Relaxed structures from a DFT study of Sn on Si's site at the Si core of the basal 30° Shockley partial in SiC (P63mc)

They can include metastable forms and reference structures, such as a clean host or a free molecule. Learned potentials proposed many of the starting structures, and made any amorphous part.

The defect in the perfect supercell (C448Si447Sn), relaxed in r2SCAN:
896
Lattice="18.6574 -20.1532 -1.5388 18.6574 20.1532 1.5388 0 0 12.3107" pbc="T T T"
Sn 18.656 -20.148 -1.539
Si 17.758 -17.586 0.017
C 17.759 -15.703 0.015
Si 15.985 -15.1 0.004
Si 21.33 -15.1 0.004
C 15.987 -13.215 0.001
C 21.326 -13.216 0.003
Si 14.212 -12.59 0
Si 19.547 -12.588 0.001
Si 24.877 -12.595 0
C 14.213 -10.697 0
C 19.546 -10.695 0
C 24.877 -10.7 0
Si 10.661 -10.078 0
Si 15.991 -10.074 0
Si 21.324 -10.074 0.001
Si 26.653 -10.078 0
C 10.662 -8.189 0
C 15.992 -8.186 0
C 21.323 -8.186 0
C 26.653 -8.189 0
Si 7.11 -7.561 0
Si 12.439 -7.557 0
Si 17.769 -7.555 0
Si 23.1 -7.556 0
Si 28.43 -7.559 0
C 7.112 -5.666 0
C 12.44 -5.663 0
C 17.769 -5.661 0
C 23.099 -5.662 0
C 28.429 -5.664 0
Si 5.335 -5.044 0
Si 10.663 -5.04 0
Si 15.993 -5.038 0
Si 21.323 -5.038 0
Si 26.652 -5.04 0
Si 31.982 -5.043 0
C 5.336 -3.155 0
C 10.665 -3.151 0
C 15.993 -3.15 0
C 26.651 -3.151 0
C 31.979 -3.153 0
C 21.322 -3.15 0
Si 3.558 -2.529 0
Si 8.888 -2.521 0
Si 14.217 -2.519 0
Si 19.546 -2.519 0
Si 24.875 -2.52 0
Si 30.202 -2.521 0
C 35.344 -0.692 0
C 3.556 -0.631 0
C 8.89 -0.626 0
C 14.217 -0.625 0
C 19.546 -0.625 0
C 24.873 -0.625 0
C 30.196 -0.626 0
Si 5.336 -0.003 0
Si 10.665 -0.002 0
Si 15.993 -0.001 0
Si 21.322 -0.001 0
Si 26.649 -0.001 0
Si 31.97 -0.003 0
C 18.657 -18.264 1.537
Si 20.435 -17.631 1.539
C 15.1 -15.737 1.54
C 20.434 -15.734 1.537
Si 18.657 -15.1 1.545
C 13.325 -13.225 1.539
C 18.659 -13.215 1.542
C 23.989 -13.225 1.54
Si 16.88 -12.59 1.54
Si 22.213 -12.59 1.541
C 11.549 -10.701 1.539
C 16.88 -10.696 1.539
C 22.212 -10.697 1.54
Si 13.326 -10.076 1.539
Si 18.658 -10.073 1.54
Si 23.989 -10.076 1.539
C 7.997 -8.191 1.539
C 13.327 -8.187 1.539
C 18.657 -8.186 1.539
C 23.988 -8.187 1.539
C 29.318 -8.19 1.539
Si 9.774 -7.559 1.539
Si 15.104 -7.556 1.539
Si 20.434 -7.555 1.539
Si 25.765 -7.558 1.539
C 9.776 -5.664 1.539
C 15.105 -5.662 1.539
C 20.434 -5.661 1.539
C 25.764 -5.663 1.539
C 31.093 -5.666 1.539
Si 7.999 -5.041 1.539
Si 13.328 -5.039 1.539
Si 18.658 -5.038 1.539
Si 23.987 -5.039 1.539
Si 29.317 -5.041 1.539
C 8.001 -3.152 1.539
C 13.329 -3.151 1.539
C 23.987 -3.15 1.539
C 29.315 -3.152 1.54
C 18.658 -3.15 1.539
Si 6.224 -2.522 1.539
Si 11.553 -2.52 1.539
Si 16.881 -2.519 1.539
Si 22.21 -2.519 1.539
Si 27.538 -2.52 1.539
Si 32.861 -2.524 1.544
C 6.226 -0.626 1.539
C 11.553 -0.625 1.539
C 16.881 -0.625 1.539
C 22.21 -0.625 1.539
C 27.536 -0.626 1.539
Si 8.002 -0.002 1.538
Si 13.329 -0.001 1.539
Si 18.658 -0.001 1.539
Si 23.986 -0.001 1.539
Si 29.311 -0.002 1.541
C 2.667 1.889 1.538
C 7.999 1.887 1.539
C 13.329 1.887 1.539
C 18.658 1.887 1.539
C 23.987 1.887 1.539
C 29.315 1.887 1.539
C 34.648 1.889 1.539
Si 4.447 2.52 1.54
Si 9.776 2.518 1.539
Si 15.105 2.518 1.539
Si 20.434 2.518 1.539
Si 25.763 2.518 1.539
Si 31.092 2.519 1.539
C 4.446 4.416 1.54
C 9.774 4.413 1.539
C 15.104 4.412 1.539
C 20.434 4.412 1.539
C 25.764 4.413 1.539
C 31.094 4.414 1.539
Si 7.998 5.037 1.539
Si 13.328 5.036 1.539
Si 18.658 5.036 1.539
Si 23.987 5.036 1.539
Si 29.317 5.037 1.539
C 7.997 6.926 1.539
C 13.327 6.924 1.539
C 18.657 6.924 1.539
C 23.988 6.925 1.539
C 29.318 6.926 1.539
Si 11.55 7.556 1.539
Si 16.881 7.555 1.539
Si 22.211 7.555 1.539
Si 27.541 7.556 1.539
C 16.881 9.449 1.539
C 22.212 9.449 1.539
C 11.549 9.45 1.539
C 27.542 9.451 1.539
Si 13.326 10.073 1.539
Si 18.658 10.072 1.539
Si 23.989 10.072 1.539
C 13.325 11.961 1.539
C 18.657 11.96 1.539
C 23.991 11.959 1.539
Si 15.102 12.59 1.539
Si 20.434 12.592 1.539
C 15.1 14.483 1.539
C 20.435 14.488 1.539
Si 18.657 15.118 1.539
C 18.657 17.023 1.539
Si 16.84 17.6 1.539
C 32.835 -0.628 1.556
Si 2.705 -0.008 1.569
Si 34.601 -0.008 1.556
C 0.986 -0.692 1.701
Si 17.768 -17.632 3.079
C 17.768 -15.736 3.079
Si 15.991 -15.114 3.078
Si 21.324 -15.113 3.078
C 15.992 -13.225 3.078
C 21.324 -13.224 3.078
Si 14.214 -12.594 3.078
Si 19.548 -12.589 3.08
Si 24.878 -12.595 3.078
C 14.215 -10.7 3.078
C 19.547 -10.696 3.079
C 24.877 -10.701 3.078
Si 10.661 -10.078 3.078
Si 15.992 -10.075 3.078
Si 21.324 -10.074 3.079
Si 26.654 -10.078 3.078
C 10.662 -8.189 3.078
C 15.992 -8.187 3.078
C 21.323 -8.186 3.078
C 26.653 -8.189 3.078
Si 7.109 -7.56 3.078
Si 12.439 -7.557 3.078
Si 17.769 -7.555 3.078
Si 23.1 -7.556 3.078
Si 28.429 -7.559 3.078
C 7.111 -5.666 3.078
C 12.44 -5.663 3.078
C 17.769 -5.661 3.078
C 23.099 -5.662 3.078
C 28.428 -5.664 3.078
Si 5.335 -5.044 3.078
Si 10.664 -5.04 3.078
Si 15.993 -5.038 3.078
Si 21.323 -5.038 3.078
Si 26.652 -5.04 3.078
Si 31.98 -5.044 3.08
C 5.339 -3.155 3.079
C 10.665 -3.151 3.078
C 15.993 -3.15 3.078
C 26.651 -3.151 3.078
C 31.976 -3.156 3.082
C 21.322 -3.15 3.078
Si 3.565 -2.524 3.081
Si 8.889 -2.521 3.078
Si 14.217 -2.519 3.078
Si 19.546 -2.519 3.078
Si 24.874 -2.52 3.078
Si 30.2 -2.522 3.08
C 3.59 -0.628 3.096
C 8.89 -0.626 3.078
C 14.217 -0.625 3.078
C 19.545 -0.625 3.078
C 24.873 -0.625 3.078
C 30.191 -0.626 3.084
C 35.537 -0.631 3.075
Si 0.008 -0.008 3.119
Si 5.352 -0.002 3.087
Si 10.666 -0.002 3.078
Si 15.993 -0.001 3.078
Si 21.322 -0.001 3.078
Si 26.649 -0.001 3.078
Si 31.963 -0.002 3.087
C 5.337 1.888 3.079
C 10.664 1.887 3.078
C 15.993 1.887 3.078
C 21.322 1.887 3.078
C 26.651 1.887 3.078
C 31.978 1.888 3.08
Si 7.112 2.52 3.078
Si 12.441 2.518 3.078
Si 17.77 2.518 3.078
Si 23.099 2.518 3.078
Si 28.427 2.519 3.078
Si 33.756 2.52 3.079
C 7.111 4.414 3.078
C 12.44 4.413 3.078
C 17.769 4.412 3.078
C 23.099 4.413 3.078
C 28.429 4.413 3.078
Si 5.334 5.039 3.079
Si 10.663 5.037 3.078
Si 15.993 5.036 3.078
Si 21.323 5.036 3.078
Si 26.652 5.037 3.078
Si 31.981 5.039 3.079
C 10.662 6.925 3.078
C 15.992 6.924 3.078
C 21.323 6.924 3.078
C 26.653 6.925 3.078
Si 8.885 7.557 3.078
Si 14.215 7.555 3.078
Si 19.546 7.555 3.078
Si 24.876 7.555 3.078
Si 30.206 7.558 3.078
C 14.215 9.449 3.078
C 19.546 9.449 3.078
C 24.877 9.45 3.078
C 8.884 9.451 3.078
Si 10.661 10.074 3.078
Si 15.992 10.072 3.078
Si 21.323 10.073 3.078
Si 26.654 10.074 3.078
C 15.991 11.961 3.078
C 21.324 11.961 3.078
Si 12.437 12.592 3.078
Si 17.769 12.591 3.077
Si 23.103 12.589 3.078
C 17.768 14.487 3.077
C 23.106 14.481 3.078
Si 15.986 15.1 3.083
Si 21.331 15.101 3.079
C 15.979 16.982 3.088
C 21.338 16.982 3.081
Si 19.566 17.6 3.11
C 18.656 -18.264 4.616
Si 20.435 -17.634 4.617
C 15.102 -15.739 4.617
C 20.435 -15.738 4.617
Si 18.658 -15.113 4.617
C 13.326 -13.226 4.617
C 18.658 -13.223 4.617
C 23.989 -13.226 4.616
Si 16.881 -12.593 4.617
Si 22.213 -12.594 4.616
C 11.55 -10.701 4.617
C 16.881 -10.699 4.617
C 22.212 -10.699 4.617
Si 13.327 -10.077 4.617
Si 18.658 -10.073 4.617
Si 23.989 -10.076 4.617
C 7.997 -8.19 4.617
C 13.327 -8.188 4.617
C 18.657 -8.186 4.617
C 23.988 -8.188 4.617
C 29.317 -8.191 4.617
Si 9.774 -7.559 4.617
Si 15.104 -7.556 4.617
Si 20.434 -7.555 4.617
Si 25.764 -7.558 4.617
C 9.776 -5.664 4.617
C 15.105 -5.662 4.617
C 20.434 -5.661 4.617
C 25.764 -5.663 4.617
C 31.092 -5.667 4.618
Si 7.999 -5.041 4.617
Si 13.328 -5.039 4.617
Si 18.657 -5.038 4.617
Si 23.987 -5.039 4.617
Si 29.316 -5.041 4.617
C 8.002 -3.153 4.617
C 13.329 -3.151 4.617
C 23.986 -3.15 4.616
C 29.313 -3.153 4.618
C 18.658 -3.15 4.617
Si 6.227 -2.521 4.618
Si 11.553 -2.52 4.617
Si 16.881 -2.519 4.617
Si 22.21 -2.519 4.616
Si 27.537 -2.52 4.617
Si 32.868 -2.523 4.618
C 0.892 -0.628 4.642
C 6.236 -0.626 4.622
C 11.554 -0.625 4.616
C 16.881 -0.625 4.617
C 22.209 -0.625 4.616
C 27.534 -0.626 4.618
C 32.867 -0.627 4.617
Si 2.673 -0.004 4.621
Si 8.007 -0.002 4.619
Si 13.33 -0.001 4.616
Si 18.657 -0.001 4.617
Si 23.985 -0.001 4.616
Si 29.309 -0.001 4.62
Si 34.645 -0.004 4.617
C 2.667 1.887 4.616
C 8.001 1.887 4.617
C 13.329 1.887 4.617
C 18.658 1.887 4.617
C 23.986 1.887 4.616
C 29.314 1.888 4.618
C 34.648 1.887 4.616
Si 4.445 2.518 4.617
Si 9.777 2.519 4.617
Si 15.105 2.518 4.617
Si 20.434 2.518 4.617
Si 25.763 2.519 4.617
Si 31.091 2.52 4.618
C 4.443 4.414 4.617
C 9.775 4.413 4.617
C 15.105 4.412 4.617
C 20.434 4.412 4.617
C 25.764 4.413 4.617
C 31.093 4.415 4.617
Si 7.998 5.037 4.617
Si 13.328 5.036 4.617
Si 18.658 5.036 4.617
Si 23.987 5.036 4.617
Si 29.317 5.038 4.617
C 7.997 6.926 4.617
C 13.327 6.924 4.617
C 18.658 6.924 4.617
C 23.988 6.925 4.617
C 29.318 6.926 4.617
Si 11.55 7.556 4.617
Si 16.881 7.554 4.617
Si 22.211 7.555 4.617
Si 27.541 7.557 4.617
C 11.549 9.45 4.617
C 16.881 9.449 4.617
C 22.212 9.45 4.617
C 27.542 9.451 4.617
Si 13.326 10.072 4.617
Si 18.657 10.072 4.616
Si 23.989 10.073 4.617
C 13.325 11.96 4.617
C 18.657 11.96 4.617
C 23.99 11.961 4.617
Si 15.101 12.588 4.618
Si 20.435 12.59 4.617
C 15.099 14.481 4.62
C 20.435 14.483 4.618
Si 18.654 15.1 4.622
C 18.653 16.981 4.629
Si 16.878 17.623 4.617
Si 17.768 -17.632 6.155
C 17.768 -15.736 6.154
Si 15.991 -15.114 6.155
Si 21.324 -15.113 6.155
C 15.992 -13.225 6.155
C 21.324 -13.224 6.155
Si 14.214 -12.594 6.155
Si 19.548 -12.589 6.153
Si 24.878 -12.595 6.155
C 14.215 -10.7 6.155
C 19.547 -10.696 6.154
C 24.877 -10.701 6.155
Si 10.661 -10.078 6.155
Si 15.992 -10.075 6.155
Si 21.324 -10.074 6.155
Si 26.653 -10.078 6.155
C 10.662 -8.189 6.155
C 15.992 -8.187 6.155
C 21.323 -8.186 6.155
C 26.652 -8.189 6.155
Si 7.109 -7.559 6.155
Si 12.439 -7.557 6.155
Si 17.769 -7.555 6.155
Si 23.1 -7.556 6.155
Si 28.429 -7.559 6.155
C 7.11 -5.665 6.155
C 12.44 -5.663 6.155
C 17.769 -5.661 6.155
C 23.099 -5.662 6.155
C 28.427 -5.665 6.155
Si 5.333 -5.041 6.155
Si 10.664 -5.04 6.155
Si 15.993 -5.038 6.155
Si 21.323 -5.038 6.155
Si 26.651 -5.04 6.155
Si 31.981 -5.043 6.155
C 5.335 -3.152 6.155
C 10.666 -3.152 6.155
C 15.993 -3.15 6.155
C 26.649 -3.152 6.155
C 31.979 -3.154 6.155
C 21.322 -3.15 6.155
Si 3.558 -2.521 6.155
Si 8.891 -2.521 6.155
Si 14.217 -2.519 6.155
Si 19.546 -2.519 6.155
Si 24.873 -2.52 6.155
Si 30.203 -2.521 6.155
C 3.564 -0.626 6.155
C 8.896 -0.626 6.155
C 14.217 -0.625 6.155
C 19.545 -0.625 6.155
C 24.872 -0.625 6.155
C 30.202 -0.626 6.155
C 35.535 -0.627 6.155
Si 0 -0.002 6.155
Si 5.341 -0.002 6.155
Si 10.669 -0.001 6.155
Si 15.993 -0.001 6.155
Si 21.322 -0.001 6.155
Si 26.647 -0.001 6.155
Si 31.979 -0.002 6.155
C 5.335 1.887 6.155
C 10.665 1.887 6.155
C 15.993 1.887 6.155
C 21.322 1.887 6.155
C 26.65 1.888 6.155
C 31.981 1.888 6.155
Si 7.111 2.519 6.155
Si 12.441 2.518 6.155
Si 17.77 2.518 6.155
Si 23.098 2.518 6.155
Si 28.426 2.519 6.155
Si 33.758 2.519 6.155
C 7.109 4.413 6.155
C 12.44 4.413 6.155
C 17.769 4.412 6.155
C 23.099 4.413 6.155
C 28.428 4.414 6.155
Si 5.332 5.038 6.155
Si 10.663 5.037 6.155
Si 15.993 5.036 6.155
Si 21.323 5.036 6.155
Si 26.652 5.037 6.155
Si 31.982 5.038 6.155
C 10.662 6.925 6.155
C 15.992 6.924 6.155
C 21.323 6.924 6.155
C 26.653 6.925 6.155
Si 8.885 7.557 6.155
Si 14.215 7.555 6.155
Si 19.546 7.555 6.155
Si 24.876 7.556 6.155
Si 30.206 7.557 6.155
C 14.214 9.449 6.155
C 19.546 9.449 6.155
C 24.877 9.45 6.156
C 8.884 9.451 6.155
Si 10.661 10.074 6.155
Si 15.992 10.071 6.156
Si 21.323 10.072 6.155
Si 26.654 10.074 6.156
C 15.991 11.958 6.156
C 21.324 11.96 6.156
Si 12.436 12.592 6.156
Si 17.767 12.588 6.157
Si 23.101 12.592 6.155
C 17.765 14.479 6.158
C 23.101 14.487 6.155
Si 15.989 15.107 6.157
Si 21.324 15.11 6.155
C 15.988 16.997 6.157
C 21.325 17 6.156
Si 19.546 17.628 6.161
C 18.657 -18.264 7.696
Si 20.435 -17.631 7.694
C 15.1 -15.737 7.693
C 20.434 -15.734 7.696
Si 18.657 -15.1 7.688
C 13.325 -13.225 7.694
C 18.659 -13.215 7.691
C 23.989 -13.226 7.693
Si 16.88 -12.59 7.693
Si 22.213 -12.59 7.692
C 11.55 -10.701 7.694
C 16.88 -10.696 7.694
C 22.212 -10.697 7.693
Si 13.326 -10.076 7.694
Si 18.658 -10.073 7.694
Si 23.989 -10.076 7.694
C 7.997 -8.19 7.694
C 13.327 -8.188 7.694
C 18.657 -8.186 7.694
C 23.988 -8.188 7.694
C 29.317 -8.191 7.694
Si 9.774 -7.559 7.694
Si 15.104 -7.556 7.694
Si 20.434 -7.555 7.694
Si 25.765 -7.558 7.694
C 9.776 -5.664 7.694
C 15.105 -5.662 7.694
C 20.434 -5.661 7.694
C 25.764 -5.663 7.694
C 31.092 -5.667 7.693
Si 7.999 -5.041 7.694
Si 13.328 -5.039 7.694
Si 18.658 -5.038 7.694
Si 23.987 -5.039 7.694
Si 29.316 -5.041 7.694
C 8.002 -3.153 7.693
C 13.329 -3.151 7.694
C 23.986 -3.15 7.694
C 29.313 -3.153 7.693
C 18.658 -3.15 7.694
Si 6.227 -2.521 7.693
Si 11.553 -2.52 7.694
Si 16.881 -2.519 7.694
Si 22.21 -2.519 7.694
Si 27.537 -2.52 7.693
Si 32.868 -2.523 7.693
C 0.892 -0.628 7.669
C 6.236 -0.627 7.689
C 11.554 -0.625 7.695
C 16.881 -0.625 7.694
C 22.209 -0.625 7.694
C 27.534 -0.626 7.692
C 32.867 -0.627 7.693
Si 2.673 -0.004 7.689
Si 8.007 -0.002 7.692
Si 13.33 -0.001 7.695
Si 18.657 -0.001 7.694
Si 23.985 -0.001 7.694
Si 29.309 -0.001 7.691
Si 34.645 -0.004 7.694
C 2.667 1.887 7.694
C 8.001 1.888 7.694
C 13.329 1.887 7.694
C 18.658 1.887 7.694
C 23.986 1.887 7.694
C 29.314 1.888 7.693
C 34.648 1.887 7.695
Si 4.445 2.518 7.694
Si 9.777 2.519 7.694
Si 15.105 2.518 7.694
Si 20.434 2.518 7.694
Si 25.763 2.519 7.694
Si 31.091 2.52 7.693
C 4.443 4.414 7.694
C 9.775 4.413 7.694
C 15.105 4.412 7.694
C 20.434 4.412 7.694
C 25.764 4.413 7.694
C 31.093 4.415 7.694
Si 7.998 5.037 7.694
Si 13.328 5.036 7.694
Si 18.658 5.036 7.694
Si 23.987 5.036 7.694
Si 29.317 5.038 7.694
C 7.997 6.926 7.694
C 13.327 6.924 7.694
C 18.658 6.924 7.694
C 23.988 6.925 7.694
C 29.318 6.926 7.694
Si 11.55 7.556 7.694
Si 16.881 7.554 7.694
Si 22.211 7.555 7.694
Si 27.541 7.557 7.694
C 11.549 9.45 7.694
C 16.881 9.448 7.694
C 22.212 9.449 7.694
C 27.542 9.451 7.694
Si 13.326 10.072 7.694
Si 18.658 10.071 7.694
Si 23.989 10.074 7.694
C 13.325 11.961 7.694
C 18.658 11.958 7.694
C 23.989 11.962 7.694
Si 15.102 12.59 7.694
Si 20.435 12.591 7.694
C 15.1 14.485 7.694
C 20.434 14.486 7.694
Si 18.655 15.106 7.694
C 18.654 16.994 7.694
Si 16.878 17.629 7.694
Si 17.758 -17.586 9.216
C 17.759 -15.703 9.218
Si 15.985 -15.1 9.23
Si 21.33 -15.101 9.229
C 15.987 -13.215 9.233
C 21.326 -13.216 9.23
Si 14.212 -12.59 9.233
Si 19.547 -12.588 9.232
Si 24.877 -12.595 9.233
C 14.213 -10.697 9.233
C 19.546 -10.695 9.233
C 24.876 -10.7 9.233
Si 10.661 -10.078 9.233
Si 15.991 -10.074 9.233
Si 21.324 -10.074 9.232
Si 26.653 -10.078 9.233
C 10.662 -8.189 9.233
C 15.992 -8.186 9.233
C 21.323 -8.186 9.233
C 26.653 -8.189 9.233
Si 7.109 -7.56 9.233
Si 12.439 -7.557 9.233
Si 17.769 -7.555 9.233
Si 23.1 -7.556 9.233
Si 28.429 -7.559 9.233
C 7.111 -5.666 9.232
C 12.44 -5.663 9.233
C 17.769 -5.661 9.233
C 23.099 -5.662 9.233
C 28.428 -5.664 9.233
Si 5.335 -5.044 9.233
Si 10.664 -5.04 9.233
Si 15.993 -5.038 9.233
Si 21.323 -5.038 9.233
Si 26.652 -5.04 9.233
Si 31.98 -5.044 9.231
C 5.339 -3.155 9.231
C 10.665 -3.151 9.233
C 15.993 -3.15 9.233
C 26.651 -3.151 9.233
C 31.976 -3.156 9.229
C 21.322 -3.15 9.233
Si 3.565 -2.524 9.229
Si 8.889 -2.521 9.233
Si 14.217 -2.519 9.233
Si 19.546 -2.519 9.233
Si 24.874 -2.52 9.233
Si 30.2 -2.522 9.231
C 3.59 -0.628 9.214
C 8.89 -0.626 9.233
C 14.217 -0.625 9.233
C 19.545 -0.625 9.233
C 24.873 -0.625 9.233
C 30.191 -0.626 9.227
C 35.537 -0.631 9.236
Si 0.008 -0.008 9.191
Si 5.352 -0.002 9.224
Si 10.666 -0.002 9.233
Si 15.993 -0.001 9.233
Si 21.322 -0.001 9.233
Si 26.649 -0.001 9.232
Si 31.963 -0.002 9.223
C 5.337 1.888 9.232
C 10.664 1.887 9.233
C 15.993 1.887 9.233
C 21.322 1.887 9.233
C 26.651 1.887 9.233
C 31.978 1.888 9.231
Si 7.112 2.52 9.232
Si 12.441 2.518 9.233
Si 17.77 2.518 9.233
Si 23.099 2.518 9.233
Si 28.427 2.519 9.233
Si 33.756 2.52 9.232
C 7.111 4.414 9.232
C 12.44 4.413 9.233
C 17.769 4.412 9.233
C 23.099 4.412 9.233
C 28.429 4.413 9.233
Si 5.334 5.039 9.232
Si 10.663 5.037 9.233
Si 15.993 5.036 9.233
Si 21.323 5.036 9.233
Si 26.652 5.037 9.233
Si 31.981 5.039 9.232
C 10.662 6.925 9.233
C 15.992 6.924 9.233
C 21.323 6.924 9.233
C 26.653 6.925 9.233
Si 8.885 7.557 9.233
Si 14.215 7.555 9.233
Si 19.546 7.555 9.233
Si 24.876 7.556 9.233
Si 30.206 7.558 9.233
C 14.214 9.449 9.233
C 19.546 9.449 9.233
C 24.877 9.45 9.233
C 8.884 9.451 9.233
Si 10.661 10.074 9.233
Si 15.992 10.071 9.233
Si 21.323 10.072 9.233
Si 26.654 10.074 9.233
C 15.991 11.958 9.232
C 21.324 11.96 9.233
Si 12.436 12.592 9.233
Si 17.767 12.588 9.232
Si 23.101 12.592 9.233
C 17.765 14.479 9.23
C 23.101 14.487 9.233
Si 15.989 15.107 9.232
Si 21.324 15.11 9.233
C 15.988 16.997 9.232
C 21.325 17 9.232
Si 19.545 17.628 9.227
C 0.986 -0.693 10.609
Si 2.705 -0.008 10.742
C 18.657 -18.059 10.772
Si 20.455 -17.586 10.772
C 15.104 -15.734 10.772
C 20.452 -15.704 10.772
Si 18.657 -15.105 10.772
C 13.325 -13.224 10.772
C 18.657 -13.217 10.772
C 23.989 -13.225 10.772
Si 16.879 -12.589 10.772
Si 22.213 -12.59 10.772
C 11.549 -10.701 10.772
C 16.88 -10.695 10.772
C 22.212 -10.697 10.772
Si 13.325 -10.075 10.772
Si 18.657 -10.073 10.772
Si 23.989 -10.076 10.772
C 7.998 -8.191 10.772
C 13.327 -8.187 10.772
C 18.657 -8.185 10.772
C 23.988 -8.188 10.772
C 29.318 -8.19 10.772
Si 9.774 -7.559 10.772
Si 15.104 -7.556 10.772
Si 20.434 -7.556 10.772
Si 25.765 -7.558 10.772
C 9.776 -5.664 10.772
C 15.105 -5.662 10.772
C 20.434 -5.661 10.772
C 25.764 -5.663 10.772
C 31.093 -5.666 10.772
Si 7.999 -5.041 10.772
Si 13.328 -5.039 10.772
Si 18.658 -5.038 10.772
Si 23.987 -5.039 10.772
Si 29.317 -5.041 10.772
C 8.001 -3.152 10.772
C 13.329 -3.151 10.772
C 23.987 -3.15 10.772
C 29.315 -3.152 10.771
C 18.658 -3.15 10.772
Si 6.224 -2.522 10.771
Si 11.553 -2.52 10.772
Si 16.881 -2.519 10.772
Si 22.21 -2.519 10.772
Si 27.538 -2.52 10.772
Si 32.861 -2.524 10.766
C 6.226 -0.626 10.771
C 11.553 -0.625 10.772
C 16.881 -0.625 10.772
C 22.21 -0.625 10.772
C 27.536 -0.626 10.771
C 32.835 -0.628 10.755
Si 8.002 -0.002 10.772
Si 13.329 -0.001 10.772
Si 18.658 -0.001 10.772
Si 23.986 -0.001 10.772
Si 29.311 -0.002 10.77
Si 34.601 -0.008 10.755
C 2.667 1.889 10.772
C 7.999 1.887 10.772
C 13.329 1.887 10.772
C 18.658 1.887 10.772
C 23.987 1.887 10.772
C 29.315 1.887 10.771
C 34.648 1.889 10.772
Si 4.447 2.52 10.77
Si 9.776 2.518 10.772
Si 15.105 2.518 10.772
Si 20.434 2.518 10.772
Si 25.763 2.518 10.772
Si 31.092 2.519 10.771
C 4.446 4.416 10.77
C 9.774 4.413 10.772
C 15.104 4.412 10.772
C 20.434 4.412 10.772
C 25.764 4.413 10.772
C 31.094 4.414 10.772
Si 7.998 5.037 10.772
Si 13.328 5.036 10.772
Si 18.658 5.036 10.772
Si 23.987 5.036 10.772
Si 29.317 5.037 10.772
C 7.997 6.926 10.772
C 13.327 6.924 10.772
C 18.658 6.924 10.772
C 23.988 6.925 10.772
C 29.318 6.926 10.772
Si 11.55 7.556 10.772
Si 16.881 7.554 10.772
Si 22.211 7.555 10.772
Si 27.541 7.556 10.772
C 11.549 9.45 10.772
C 16.881 9.449 10.772
C 22.212 9.45 10.772
C 27.542 9.451 10.772
Si 13.326 10.072 10.772
Si 18.657 10.072 10.772
Si 23.989 10.073 10.771
C 13.325 11.96 10.772
C 18.657 11.96 10.772
C 23.99 11.961 10.771
Si 15.101 12.588 10.77
Si 20.435 12.59 10.771
C 15.099 14.48 10.768
C 20.435 14.483 10.771
Si 18.654 15.1 10.766
C 18.653 16.981 10.76
Si 16.878 17.623 10.771
C 5.333 1.887 12.311
C 10.664 1.887 12.311
C 15.993 1.887 12.311
C 21.322 1.887 12.311
C 26.651 1.887 12.311
C 31.981 1.887 12.311
Si 7.111 2.518 12.311
Si 12.44 2.518 12.311
Si 17.77 2.518 12.311
Si 23.099 2.518 12.311
Si 28.428 2.518 12.311
Si 33.758 2.522 12.311
C 7.11 4.413 12.311
C 12.439 4.413 12.311
C 17.769 4.412 12.311
C 23.099 4.413 12.311
C 28.429 4.413 12.311
Si 5.333 5.039 12.311
Si 10.663 5.037 12.311
Si 15.993 5.036 12.311
Si 21.323 5.036 12.311
Si 26.652 5.037 12.311
Si 31.982 5.039 12.311
C 10.662 6.925 12.311
C 15.992 6.924 12.311
C 21.323 6.924 12.311
C 26.653 6.925 12.311
Si 8.885 7.557 12.311
Si 14.215 7.555 12.311
Si 19.546 7.555 12.311
Si 24.876 7.555 12.311
Si 30.206 7.558 12.311
C 14.215 9.449 12.311
C 19.546 9.449 12.311
C 24.877 9.45 12.31
C 8.884 9.451 12.311
Si 10.661 10.074 12.311
Si 15.992 10.072 12.311
Si 21.323 10.073 12.311
Si 26.654 10.074 12.311
C 15.991 11.961 12.31
C 21.324 11.961 12.311
Si 12.437 12.593 12.311
Si 17.769 12.591 12.312
Si 23.103 12.589 12.311
C 17.768 14.487 12.311
C 23.106 14.481 12.31
Si 15.986 15.1 12.306
Si 21.331 15.101 12.309
C 15.979 16.982 12.3
C 21.338 16.982 12.307
Si 19.565 17.6 12.279
